Relaxed structures from a DFT study of the C54 TiSi2(001) / 6.8 N atoms per nm² / C54 TiSi2(001) junction

They can include metastable forms and reference structures, such as a clean host or a free molecule. Learned potentials proposed many of the starting structures, and made any amorphous part.

The stack (N4Si60Ti30), relaxed in r2SCAN under constraints:
94
Lattice="8.2279 0 0 -4.1139 7.1682 0 0 0 35" pbc="T T F"
Ti 2.057 1.195 6.5
Si 4.834 1.195 6.5
Si 7.508 1.195 6.5
Ti -2.057 3.584 6.5
Si 0.72 3.584 6.5
Si 3.394 3.584 6.5
Si -3.394 5.973 6.5
Si -0.72 5.973 6.5
Ti 2.057 5.973 6.5
Ti 0 0 8.63
Si 2.777 0 8.63
Si 5.451 0 8.63
Si -1.337 2.389 8.63
Si 1.337 2.389 8.63
Ti 4.114 2.389 8.63
Ti 0 4.779 8.63
Si 2.777 4.779 8.63
Si 5.451 4.779 8.63
Ti 2.053 3.584 10.749
Si 0.74 1.18 10.77
Si 3.386 1.2 10.785
Ti 6.171 1.201 10.76
Si -0.747 3.594 10.778
Si 4.843 3.588 10.794
Ti -2.053 5.966 10.806
Si 0.735 5.975 10.773
Si 3.385 5.966 10.774
Ti 0.011 2.386 12.881
Si 2.775 2.425 12.885
Si 5.488 2.402 12.913
Si 1.329 4.755 12.869
Ti 4.12 4.806 12.948
Ti -0.016 7.145 12.919
Si 2.727 7.158 12.871
Si -1.351 4.788 13.021
Si -2.765 7.155 12.95
Si -0.552 0.993 14.906
Si 4.69 1.287 14.949
Si 3.6 3.47 15.018
Si 0.518 3.734 14.98
Ti 2.067 1.268 15.085
Ti 2.057 5.897 15.056
Si -0.68 5.912 15.213
Si -3.384 6.032 15.201
Ti 6.183 3.501 15.328
N 6.214 1.333 15.821
N 2.05 3.574 15.831
N 2.034 1.109 17.085
N 2.085 6.036 17.075
Ti -2.048 6.109 17.578
Si -0.71 3.579 17.705
Si 4.815 3.699 17.693
Ti 6.182 1.174 17.821
Ti 2.077 3.713 17.85
Si 3.616 5.876 17.926
Si 0.535 6.14 17.888
Si 3.559 1.155 17.957
Si 0.572 1.449 18
Si -2.743 4.822 19.885
Si 2.761 0.04 19.993
Si 5.474 0.017 20.021
Ti 0.01 0.056 20.025
Si -1.329 2.455 19.956
Si 1.407 2.452 20.035
Ti 4.151 2.465 19.987
Ti 0.015 4.804 19.958
Si 2.806 4.855 20.036
Ti 2.077 1.241 22.146
Si 4.863 1.242 22.121
Si -0.72 1.262 22.136
Ti -2.04 3.644 22.1
Si 0.75 3.644 22.131
Si 3.4 3.635 22.133
Si -3.346 6.017 22.127
Si -0.708 6.022 22.111
Ti 2.082 6.027 22.157
Si 1.358 0.053 24.275
Ti 4.135 0.053 24.275
Si 6.912 0.053 24.275
Ti 0.021 2.442 24.275
Si 2.798 2.442 24.275
Si 5.472 2.442 24.275
Si -1.316 4.832 24.275
Si 1.358 4.832 24.275
Ti 4.135 4.832 24.275
Si 0.741 1.248 26.406
Si 3.415 1.248 26.406
Ti 6.192 1.248 26.406
Si -0.699 3.637 26.406
Ti 2.078 3.637 26.406
Si 4.855 3.637 26.406
Ti -2.036 6.026 26.406
Si 0.741 6.026 26.406
Si 3.415 6.026 26.406

The stack (N4Si60Ti30), relaxed in r2SCAN under constraints:
94
Lattice="8.2279 0 0 -4.1139 7.1682 0 0 0 35" pbc="T T F"
Ti 2.057 1.195 6.5
Si 4.834 1.195 6.5
Si 7.508 1.195 6.5
Ti -2.057 3.584 6.5
Si 0.72 3.584 6.5
Si 3.394 3.584 6.5
Si -3.394 5.973 6.5
Si -0.72 5.973 6.5
Ti 2.057 5.973 6.5
Ti 0 0 8.63
Si 2.777 0 8.63
Si 5.451 0 8.63
Si -1.337 2.389 8.63
Si 1.337 2.389 8.63
Ti 4.114 2.389 8.63
Ti 0 4.779 8.63
Si 2.777 4.779 8.63
Si 5.451 4.779 8.63
Si 0.733 1.188 10.762
Si 3.375 1.202 10.789
Ti 6.166 1.194 10.784
Si -0.733 3.591 10.762
Ti 2.062 3.585 10.784
Si 4.853 3.577 10.789
Ti -2.057 5.973 10.754
Si 0.714 5.982 10.78
Si 3.4 5.965 10.78
Ti 4.123 0.04 12.937
Ti 0 2.39 12.869
Ti 4.104 4.739 12.938
Si -1.335 4.799 12.866
Si 1.343 4.815 12.899
Si -2.779 7.148 12.866
Si 2.771 7.132 12.899
Si 2.805 2.387 12.951
Si 5.422 2.392 12.951
Si 7.316 1.271 14.933
Si 0.911 3.508 14.933
Si -3.269 5.863 14.989
Si -0.845 6.085 14.988
Ti 1.94 1.172 15.079
Ti -1.94 3.607 15.079
Ti 2.057 5.973 15.21
Si 4.918 1.145 15.293
Si 3.309 3.634 15.293
N 8.194 0 15.745
N 0.033 4.779 15.745
N 2.09 1.195 17.105
N 6.137 3.583 17.105
Si 5.366 0.05 17.558
Ti 4.114 2.389 17.64
Si 2.861 4.729 17.558
Ti 0.117 0.023 17.771
Ti -0.117 4.756 17.771
Si -1.212 2.278 17.863
Si 1.212 2.5 17.862
Si 5.259 4.855 17.917
Si -1.146 7.092 17.918
Ti 6.161 1.154 19.913
Ti 2.066 3.624 19.913
Si 0.748 5.971 19.899
Si 3.365 5.975 19.899
Si 0.722 1.215 19.985
Si 3.4 1.23 19.952
Si 4.828 3.548 19.951
Si -0.722 3.564 19.985
Ti -2.057 5.973 19.982
Si 1.324 0.006 22.088
Ti 4.118 0.001 22.067
Ti 0 2.389 22.096
Si 2.771 2.398 22.07
Si 5.456 2.381 22.07
Si -1.324 4.772 22.088
Si 1.318 4.786 22.062
Ti 4.109 4.778 22.067
Si 2.796 7.161 22.062
Ti 2.057 1.195 24.22
Si 4.834 1.195 24.22
Si 7.508 1.195 24.22
Ti -2.057 3.584 24.22
Si 0.72 3.584 24.22
Si 3.394 3.584 24.22
Si -3.394 5.973 24.22
Si -0.72 5.973 24.22
Ti 2.057 5.973 24.22
Ti 0 0 26.35
Si 2.777 0 26.35
Si 5.451 0 26.35
Si -1.337 2.389 26.35
Si 1.337 2.389 26.35
Ti 4.114 2.389 26.35
Ti 0 4.779 26.35
Si 2.777 4.779 26.35
Si 5.451 4.779 26.35

The stack (N4Si60Ti30), relaxed in r2SCAN under constraints:
94
Lattice="8.2279 0 0 -4.1139 7.1682 0 0 0 35" pbc="T T F"
Ti 2.057 1.195 6.5
Si 4.834 1.195 6.5
Si 7.508 1.195 6.5
Ti -2.057 3.584 6.5
Si 0.72 3.584 6.5
Si 3.394 3.584 6.5
Si -3.394 5.973 6.5
Si -0.72 5.973 6.5
Ti 2.057 5.973 6.5
Ti 0 0 8.63
Si 2.777 0 8.63
Si 5.451 0 8.63
Si -1.337 2.389 8.63
Si 1.337 2.389 8.63
Ti 4.114 2.389 8.63
Ti 0 4.779 8.63
Si 2.777 4.779 8.63
Si 5.451 4.779 8.63
Si 0.726 1.202 10.791
Si 3.393 1.189 10.763
Ti 6.174 1.189 10.758
Si -0.726 3.577 10.791
Ti 2.054 3.59 10.758
Si 4.836 3.589 10.763
Ti -2.057 5.973 10.785
Si 0.746 5.973 10.777
Si 3.368 5.974 10.777
Si 2.775 2.397 12.847
Si 5.453 2.381 12.847
Si 1.319 0.015 12.934
Si 6.91 0.014 12.92
Si -1.319 4.763 12.934
Si 1.318 4.765 12.92
Ti 4.133 4.812 12.917
Ti -0.019 7.135 12.917
Ti 0 2.389 12.991
Si 5.006 1.119 14.924
Si 3.222 3.658 14.923
Ti 2.182 1.228 15.041
Ti 6.046 3.551 15.041
Si 7.456 1.154 15.148
Si 0.772 3.623 15.148
Si -0.801 5.921 15.128
Si -3.312 6.025 15.128
Ti 2.057 5.973 15.082
N 4.114 2.39 15.73
N 1.977 1.153 17.055
N -1.974 3.625 17.054
N 2.058 5.973 17.077
Ti 0.022 0.024 17.59
Ti -0.022 4.752 17.59
Ti 4.113 2.388 17.803
Si 5.303 4.885 17.828
Si -1.189 7.059 17.828
Si 5.324 0.104 17.89
Si -1.202 2.271 17.863
Si 1.202 2.505 17.864
Si 2.904 4.673 17.891
Si 0.727 1.176 19.947
Si -0.726 3.6 19.947
Si 0.73 5.952 19.947
Si 3.385 5.992 19.947
Si 3.39 1.185 19.972
Ti 6.164 1.2 19.988
Ti 2.064 3.576 19.989
Si 4.838 3.59 19.971
Ti -2.057 5.972 19.964
Si 1.329 0.001 22.095
Ti 0 2.387 22.084
Si 2.788 2.374 22.104
Si 5.44 2.401 22.104
Si -1.328 4.774 22.095
Si 1.324 4.782 22.1
Ti 4.113 4.785 22.092
Ti 0.002 7.158 22.092
Si 2.791 7.161 22.1
Ti 2.057 1.193 24.24
Si 4.834 1.193 24.24
Si 7.508 1.193 24.24
Ti -2.057 3.582 24.24
Si 0.72 3.582 24.24
Si 3.394 3.582 24.24
Si -3.394 5.971 24.24
Si -0.719 5.971 24.24
Ti 2.057 5.971 24.24
Si -1.337 2.387 26.37
Si 1.337 2.387 26.37
Ti 4.114 2.387 26.37
Ti 0 4.777 26.37
Si 2.777 4.777 26.37
Si 5.451 4.777 26.37
Ti -4.113 7.166 26.37
Si -1.337 7.166 26.37
Si 1.337 7.166 26.37

The stack (N4Si60Ti30), relaxed in r2SCAN under constraints:
94
Lattice="8.2279 0 0 -4.1139 7.1682 0 0 0 35" pbc="T T F"
Ti 2.057 1.195 6.5
Si 4.834 1.195 6.5
Si 7.508 1.195 6.5
Ti -2.057 3.584 6.5
Si 0.72 3.584 6.5
Si 3.394 3.584 6.5
Si -3.394 5.973 6.5
Si -0.72 5.973 6.5
Ti 2.057 5.973 6.5
Ti 0 0 8.63
Si 2.777 0 8.63
Si 5.451 0 8.63
Si -1.337 2.389 8.63
Si 1.337 2.389 8.63
Ti 4.114 2.389 8.63
Ti 0 4.779 8.63
Si 2.777 4.779 8.63
Si 5.451 4.779 8.63
Si 3.361 5.992 10.744
Si 0.721 1.201 10.804
Si 3.397 1.186 10.762
Ti 6.173 1.203 10.777
Si -0.738 3.582 10.818
Ti 2.053 3.586 10.758
Si 4.839 3.576 10.757
Ti -2.069 5.96 10.801
Si 0.733 5.965 10.789
Si 2.762 2.379 12.848
Si 1.322 0.022 12.92
Si 6.921 0.037 12.901
Si 5.451 2.403 12.888
Si 1.304 4.748 12.932
Ti 4.086 4.794 12.858
Ti 0.003 7.147 12.921
Ti 0.009 2.405 13.007
Si -1.311 4.772 13.006
Si 5.029 1.084 14.944
Si 3.136 3.527 14.934
N 4.074 4.975 14.892
Ti 2.081 1.17 15.037
Ti 2.12 5.993 15.058
Si 0.755 3.63 15.203
Si -0.733 5.955 15.162
Si 7.446 1.288 15.267
Ti 5.992 3.602 15.274
Si -3.075 6.104 15.596
N 4.191 2.397 15.724
N 2.099 1.282 17.074
N 2.149 5.976 17.062
Si -1.236 2.445 17.516
Ti 0.166 4.877 17.541
Ti 0.106 0.119 17.695
Si -2.726 4.867 17.68
Si 5.431 0.159 17.832
Ti 4.123 2.445 17.758
Si -1.116 7.137 17.818
Si 1.227 2.571 17.874
Si 3.042 4.756 17.945
Si -0.677 3.676 19.826
Si 0.802 1.252 19.927
Ti 6.265 1.298 19.885
Si 4.938 3.649 19.907
Ti -1.979 6.019 19.894
Si 0.801 6.037 19.911
Si 3.486 6.07 19.937
Si 3.483 1.254 19.95
Ti 2.138 3.65 19.976
Si 1.423 0.067 22.047
Si 6.964 0.079 22.04
Ti 0.075 2.469 22.026
Si 5.521 2.46 22.04
Si -1.236 4.843 22.028
Ti 4.198 4.851 22.046
Ti 4.196 0.064 22.052
Si 2.872 2.447 22.064
Si 1.402 4.86 22.053
Si -0.638 1.265 24.189
Ti 2.139 1.265 24.189
Si 4.916 1.265 24.189
Ti -1.975 3.654 24.189
Si 0.802 3.654 24.189
Si 3.476 3.654 24.189
Si -3.312 6.044 24.189
Si -0.638 6.044 24.189
Ti 2.139 6.044 24.189
Ti 0.082 0.07 26.319
Si 2.859 0.07 26.319
Si 5.533 0.07 26.319
Si -1.255 2.46 26.319
Si 1.419 2.46 26.319
Ti 4.196 2.46 26.319
Si -2.695 4.849 26.319
Ti 0.082 4.849 26.319
Si 2.859 4.849 26.319

The stack (N4Si60Ti30), relaxed in r2SCAN under constraints:
94
Lattice="8.2279 0 0 -4.1139 7.1682 0 0 0 35" pbc="T T F"
Ti 2.057 1.195 6.5
Si 4.834 1.195 6.5
Si 7.508 1.195 6.5
Ti -2.057 3.584 6.5
Si 0.72 3.584 6.5
Si 3.394 3.584 6.5
Si -3.394 5.973 6.5
Si -0.72 5.973 6.5
Ti 2.057 5.973 6.5
Ti 0 0 8.63
Si 2.777 0 8.63
Si 5.451 0 8.63
Si -1.337 2.389 8.63
Si 1.337 2.389 8.63
Ti 4.114 2.389 8.63
Ti 0 4.779 8.63
Si 2.777 4.779 8.63
Si 5.451 4.779 8.63
Si 0.729 1.202 10.778
Si 3.386 1.188 10.778
Ti 6.171 1.195 10.793
Si -0.732 3.586 10.783
Ti 2.06 3.577 10.754
Si 4.861 3.572 10.781
Ti -2.058 5.98 10.754
Si 0.734 5.972 10.783
Si 3.369 5.985 10.781
Si 1.385 0.027 12.894
Ti 4.154 0.031 12.932
Ti -0.04 2.359 12.932
Si 2.73 2.362 12.895
Si -1.367 4.804 12.877
Si 1.368 4.753 12.877
Ti 4.114 4.779 12.89
Si 6.897 0.026 12.965
Si 5.446 2.363 12.965
Si 3.557 3.392 14.916
Si 0.542 3.675 14.946
Si -0.541 5.883 14.947
Si 4.672 6.166 14.916
Ti -2.085 3.677 15.094
Ti 2.086 5.881 15.094
Ti 2.058 1.195 15.246
Si -0.602 1.121 15.3
Si 4.717 1.268 15.3
N 2.054 3.533 15.815
N -2.054 6.023 15.816
N 6.168 3.534 17.105
N 2.061 6.022 17.105
Si 3.512 1.12 17.62
Si 0.603 1.268 17.621
Ti 6.172 1.194 17.675
Ti 2.029 3.676 17.826
Ti -2.028 5.88 17.826
Si -0.557 3.392 18.004
Si 4.656 3.674 17.974
Si 3.573 5.882 17.974
Si 0.558 6.164 18.004
Ti 0.041 0.03 19.988
Si 2.783 0.025 19.955
Si 5.499 0.026 20.025
Si 1.332 2.363 19.955
Ti 4.075 2.358 19.988
Si 6.845 2.362 20.025
Ti 0.001 4.778 20.03
Si 2.747 4.803 20.043
Si 5.483 4.753 20.043
Ti 2.057 1.194 22.127
Si 4.843 1.201 22.142
Si 7.5 1.188 22.142
Si 0.747 3.572 22.139
Si 3.381 3.586 22.137
Si -3.38 5.972 22.137
Si -0.746 5.985 22.139
Ti 6.173 3.577 22.166
Ti 2.055 5.98 22.166
Si 1.338 0 24.289
Ti 4.115 0 24.289
Si 6.892 0 24.289
Ti 0.001 2.389 24.289
Si 2.778 2.389 24.289
Si 5.452 2.389 24.289
Si -1.336 4.779 24.289
Si 1.338 4.779 24.289
Ti 4.115 4.779 24.289
Si 0.721 1.194 26.42
Si 3.395 1.194 26.42
Ti 6.172 1.194 26.42
Si -0.719 3.584 26.42
Ti 2.058 3.584 26.42
Si 4.835 3.584 26.42
Ti -2.056 5.973 26.42
Si 0.721 5.973 26.42
Si 3.395 5.973 26.42

The stack (N4Si60Ti30), relaxed in r2SCAN under constraints:
94
Lattice="8.2279 0 0 -4.1139 7.1682 0 0 0 35" pbc="T T F"
Ti 2.057 1.195 6.5
Si 4.834 1.195 6.5
Si 7.508 1.195 6.5
Ti -2.057 3.584 6.5
Si 0.72 3.584 6.5
Si 3.394 3.584 6.5
Si -3.394 5.973 6.5
Si -0.72 5.973 6.5
Ti 2.057 5.973 6.5
Ti 0 0 8.63
Si 2.777 0 8.63
Si 5.451 0 8.63
Si -1.337 2.389 8.63
Si 1.337 2.389 8.63
Ti 4.114 2.389 8.63
Ti 0 4.779 8.63
Si 2.777 4.779 8.63
Si 5.451 4.779 8.63
Si 0.74 1.184 10.774
Si 3.375 1.205 10.774
Ti 6.171 1.195 10.773
Si -0.737 3.585 10.779
Ti 2.059 3.589 10.771
Si 4.85 3.582 10.777
Ti -2.059 5.968 10.771
Si 0.737 5.972 10.778
Si 3.379 5.976 10.777
Ti 0.023 2.393 12.891
Si 2.772 2.42 12.91
Si 5.498 2.407 12.925
Si -1.348 4.778 12.937
Si 1.348 4.779 12.937
Ti 4.114 4.779 12.902
Si -2.772 7.138 12.91
Ti -0.023 7.164 12.89
Si 2.73 7.151 12.926
Si -0.549 1.081 14.943
Si 4.664 1.31 14.942
Si 3.601 3.491 15.039
Si 0.531 3.69 15.013
Si -0.53 5.868 15.013
Si 4.627 6.067 15.038
Ti 2.057 1.194 15.065
Ti -2.039 3.6 15.308
Ti 2.039 5.959 15.308
N 6.171 1.195 15.847
N 2.068 3.705 15.876
N -2.067 5.856 15.875
N 2.059 1.197 17.128
Ti 6.172 1.195 17.825
Si -0.703 3.511 17.782
Si 4.817 3.695 17.802
Si 3.413 5.864 17.802
Si 0.705 6.048 17.782
Ti 2.085 3.475 17.87
Ti -2.082 6.082 17.87
Si 3.556 1.037 18.035
Si 0.561 1.353 18.033
Si -1.337 2.413 20
Ti 4.135 2.421 20.016
Ti 0.001 4.779 19.952
Si 2.781 4.785 20
Si 5.45 4.773 20
Si 1.34 7.145 20
Ti 4.096 7.137 20.015
Si 2.746 0.014 20.089
Si 1.37 2.376 20.089
Ti -2.057 3.585 22.147
Si 0.727 3.596 22.149
Si -0.724 5.963 22.149
Ti 2.06 5.974 22.147
Ti 2.058 1.195 22.2
Si 4.851 1.189 22.156
Si 7.493 1.201 22.155
Si 3.374 3.589 22.166
Si -3.372 5.969 22.165
Si 1.338 0 24.306
Ti 4.115 0 24.306
Si 6.892 0 24.306
Ti 0.001 2.39 24.306
Si 2.778 2.39 24.306
Si 5.452 2.39 24.306
Si -1.336 4.779 24.306
Si 1.338 4.779 24.306
Ti 4.115 4.779 24.306
Si 0.721 1.195 26.436
Si 3.395 1.195 26.436
Ti 6.172 1.195 26.436
Si -0.719 3.584 26.436
Ti 2.058 3.584 26.436
Si 4.835 3.584 26.436
Ti -2.056 5.974 26.436
Si 0.721 5.974 26.436
Si 3.395 5.974 26.436

The stack (N4Si60Ti30), relaxed in r2SCAN under constraints:
94
Lattice="8.2279 0 0 -4.1139 7.1682 0 0 0 35" pbc="T T F"
Ti 2.057 1.195 6.5
Si 4.834 1.195 6.5
Si 7.508 1.195 6.5
Ti -2.057 3.584 6.5
Si 0.72 3.584 6.5
Si 3.394 3.584 6.5
Si -3.394 5.973 6.5
Si -0.72 5.973 6.5
Ti 2.057 5.973 6.5
Ti 0 0 8.63
Si 2.777 0 8.63
Si 5.451 0 8.63
Si -1.337 2.389 8.63
Si 1.337 2.389 8.63
Ti 4.114 2.389 8.63
Ti 0 4.779 8.63
Si 2.777 4.779 8.63
Si 5.451 4.779 8.63
Ti 2.058 3.584 10.736
Si 0.742 1.19 10.771
Si 3.389 1.183 10.787
Ti 6.173 1.194 10.79
Si -0.735 3.59 10.781
Si 4.851 3.578 10.781
Ti -2.058 5.974 10.79
Si 0.726 5.985 10.787
Si 3.374 5.978 10.771
Si 2.745 2.403 12.848
Si 1.369 4.765 12.848
Si 6.894 0.006 12.937
Ti -0.019 2.358 12.921
Si 5.453 2.366 12.937
Si -1.338 4.802 12.937
Ti 4.134 4.81 12.921
Si -2.78 7.162 12.937
Ti 4.114 0 12.985
Si 3.556 3.427 14.903
Si 0.56 3.742 14.903
Si 7.527 1.085 15.134
Ti 2.031 1.304 15.066
Ti -2.056 3.584 15.111
Ti 2.084 5.866 15.066
Si -3.412 6.083 15.135
Si 4.818 1.269 15.154
Si -0.703 5.899 15.154
N 2.058 3.585 15.809
N 2.048 1.078 17.062
N -2.055 3.584 17.09
N 2.068 6.095 17.06
Ti 6.154 1.179 17.628
Ti -2.039 5.987 17.629
Si 3.585 1.088 17.924
Si 0.514 1.287 17.899
Ti 2.058 3.578 17.872
Si 3.601 5.879 17.898
Si 0.532 6.078 17.924
Si -0.549 3.468 17.994
Si 4.665 3.698 17.994
Si 1.342 2.357 20.028
Ti 4.092 2.384 20.046
Si 6.845 2.371 20.011
Si -2.729 4.795 20.011
Ti 0.025 4.782 20.046
Si 2.773 4.807 20.026
Ti -4.113 7.167 20.035
Si -1.347 7.167 19.999
Si 1.349 7.167 20
Ti 2.056 1.188 22.166
Si 4.852 1.192 22.158
Si 7.493 1.196 22.16
Ti -2.056 3.583 22.163
Si 0.74 3.572 22.162
Si 3.375 3.593 22.162
Si -3.378 5.97 22.159
Si -0.737 5.973 22.158
Ti 2.059 5.978 22.165
Ti 0.001 2.388 24.306
Si 2.778 2.388 24.306
Si 5.452 2.388 24.306
Si -1.336 4.777 24.306
Si 1.338 4.777 24.306
Ti 4.115 4.777 24.306
Si -2.776 7.167 24.306
Ti 0.001 7.167 24.306
Si 2.778 7.167 24.306
Si 0.721 1.193 26.436
Si 3.395 1.193 26.436
Ti 6.172 1.193 26.436
Si -0.719 3.583 26.436
Ti 2.058 3.583 26.436
Si 4.835 3.583 26.436
Ti -2.056 5.972 26.436
Si 0.721 5.972 26.436
Si 3.395 5.972 26.436

The stack (N4Si60Ti30), relaxed in r2SCAN under constraints:
94
Lattice="8.2279 0 0 -4.1139 7.1682 0 0 0 35" pbc="T T F"
Ti 2.057 1.195 6.5
Si 4.834 1.195 6.5
Si 7.508 1.195 6.5
Ti -2.057 3.584 6.5
Si 0.72 3.584 6.5
Si 3.394 3.584 6.5
Si -3.394 5.973 6.5
Si -0.72 5.973 6.5
Ti 2.057 5.973 6.5
Ti 0 0 8.63
Si 2.777 0 8.63
Si 5.451 0 8.63
Si -1.337 2.389 8.63
Si 1.337 2.389 8.63
Ti 4.114 2.389 8.63
Ti 0 4.779 8.63
Si 2.777 4.779 8.63
Si 5.451 4.779 8.63
Si 0.715 1.193 10.77
Si 3.37 1.208 10.771
Ti 6.167 1.192 10.766
Si -0.731 3.579 10.766
Ti 2.05 3.587 10.786
Si 4.851 3.59 10.783
Ti -2.051 5.971 10.757
Si 0.739 5.967 10.78
Si 3.401 5.954 10.79
Si 1.37 0.001 12.862
Ti 4.131 0.023 12.892
Ti 0.005 2.395 12.901
Si 2.8 2.394 12.922
Si 5.424 2.373 12.898
Si -1.351 4.771 12.872
Si 2.777 7.15 12.877
Ti 4.137 4.747 12.981
Si 1.355 4.781 12.966
Si 7.259 1.293 14.925
Si -0.438 5.801 14.873
Ti 2.009 1.166 15.024
Ti 6.159 3.539 15.042
Si -3.26 5.982 14.964
Si 4.831 1.172 15.176
Si 0.692 3.597 15.161
Si 3.201 3.611 15.182
Ti 2.074 6.036 15.201
N 3.955 7.152 15.726
N -1.735 6.269 15.952
N 1.872 1.365 17.027
N 5.965 3.699 17.006
Si 5.121 0.007 17.471
Ti 3.855 2.356 17.538
Ti -0.34 4.738 17.47
Si 2.619 4.731 17.455
Ti 8.044 0.038 17.727
Si 6.743 2.293 17.724
Si -1.517 7.072 17.668
Si 0.94 2.588 17.777
Si 4.987 4.826 17.924
Si 0.536 5.963 19.722
Si 3.173 1.218 19.807
Ti 5.931 1.17 19.785
Si -0.947 3.609 19.837
Ti 1.856 3.643 19.821
Si 3.129 5.979 19.826
Si 0.511 1.242 19.876
Si 4.593 3.521 19.868
Ti -2.286 6.012 19.852
Ti 3.892 0.003 21.927
Si 6.68 0.01 21.945
Si 2.551 2.391 21.948
Si 1.093 4.803 21.941
Si 1.099 0.021 21.97
Ti -0.223 2.413 21.971
Si 5.245 2.383 21.96
Si -1.553 4.787 21.953
Ti 3.882 4.784 21.958
Ti 1.831 1.207 24.098
Si 4.608 1.207 24.098
Si 7.282 1.207 24.098
Si 0.494 3.597 24.098
Si 3.168 3.597 24.098
Ti 5.945 3.597 24.098
Si -0.946 5.986 24.098
Ti 1.831 5.986 24.098
Si 4.608 5.986 24.098
Si 2.551 0.013 26.228
Si 5.225 0.013 26.228
Ti 8.002 0.013 26.228
Si 1.111 2.402 26.228
Ti 3.888 2.402 26.228
Si 6.665 2.402 26.228
Ti -0.226 4.791 26.228
Si 2.551 4.791 26.228
Si 5.225 4.791 26.228

The stack (N4Si60Ti30), relaxed in r2SCAN under constraints:
94
Lattice="8.2279 0 0 -4.1139 7.1682 0 0 0 35" pbc="T T F"
Ti 2.057 1.195 6.5
Si 4.834 1.195 6.5
Si 7.508 1.195 6.5
Ti -2.057 3.584 6.5
Si 0.72 3.584 6.5
Si 3.394 3.584 6.5
Si -3.394 5.973 6.5
Si -0.72 5.973 6.5
Ti 2.057 5.973 6.5
Ti 0 0 8.63
Si 2.777 0 8.63
Si 5.451 0 8.63
Si -1.337 2.389 8.63
Si 1.337 2.389 8.63
Ti 4.114 2.389 8.63
Ti 0 4.779 8.63
Si 2.777 4.779 8.63
Si 5.451 4.779 8.63
Si 4.852 3.573 10.737
Si 0.706 1.211 10.766
Si 3.4 1.204 10.796
Ti 6.171 1.185 10.77
Si -0.738 3.601 10.797
Ti 2.065 3.594 10.811
Ti -2.052 5.978 10.774
Si 0.744 5.96 10.801
Si 3.382 5.986 10.764
Si 6.919 0.021 12.9
Si 1.349 0.052 12.874
Si 5.406 2.339 12.864
Ti 0.005 2.431 12.932
Si 2.778 2.352 12.925
Ti 4.145 4.781 12.86
Ti -0.018 7.113 12.938
Si -1.309 4.791 12.953
Si 1.291 4.787 13.021
N 4.116 4.679 14.893
Si -3.096 6.064 14.926
Si 5.041 0.977 14.976
Si 7.408 1.388 15.006
Ti 5.98 3.556 15.055
Ti 2.118 1.232 15.21
Si 0.774 3.604 15.215
Si -0.756 6.006 15.303
Ti 2.256 6.006 15.293
N 0.009 0.051 15.73
Si 3.096 3.543 15.664
N 4.142 2.174 15.79
N -2.084 3.647 17.072
Si 1.273 2.422 17.599
Ti -0.093 4.72 17.57
Si -1.255 7.117 17.628
Si 1.294 7.07 17.599
Ti 8.218 0.001 17.723
Si 2.798 4.785 17.708
Si -1.185 2.32 17.806
Ti 4.216 2.412 17.797
Si 5.289 4.912 17.927
Ti 6.153 1.174 19.846
Ti 2.059 3.578 19.83
Si 0.734 5.943 19.793
Si 0.747 1.22 19.867
Si 3.365 1.194 19.866
Si -0.699 3.596 19.884
Ti -2.035 6.02 19.91
Si 3.386 5.976 19.914
Si 4.85 3.606 19.959
Si 1.314 0.018 22.018
Si 6.906 0.012 22.005
Ti 0.007 2.396 22.015
Si 2.797 2.391 21.999
Si 5.46 2.379 22.018
Si -1.326 4.771 22.012
Si 1.335 4.775 21.989
Ti 4.118 4.785 22.036
Ti 0.005 7.157 21.99
Ti 2.063 1.196 24.154
Si 4.84 1.196 24.154
Si 7.514 1.196 24.154
Ti -2.051 3.586 24.154
Si 0.726 3.586 24.154
Si 3.4 3.586 24.154
Si -3.388 5.975 24.154
Si -0.714 5.975 24.154
Ti 2.063 5.975 24.154
Ti 0.006 0.002 26.285
Si 2.783 0.002 26.285
Si 5.457 0.002 26.285
Si -1.331 2.391 26.285
Si 1.343 2.391 26.285
Ti 4.12 2.391 26.285
Ti 0.006 4.78 26.285
Si 2.783 4.78 26.285
Si 5.457 4.78 26.285
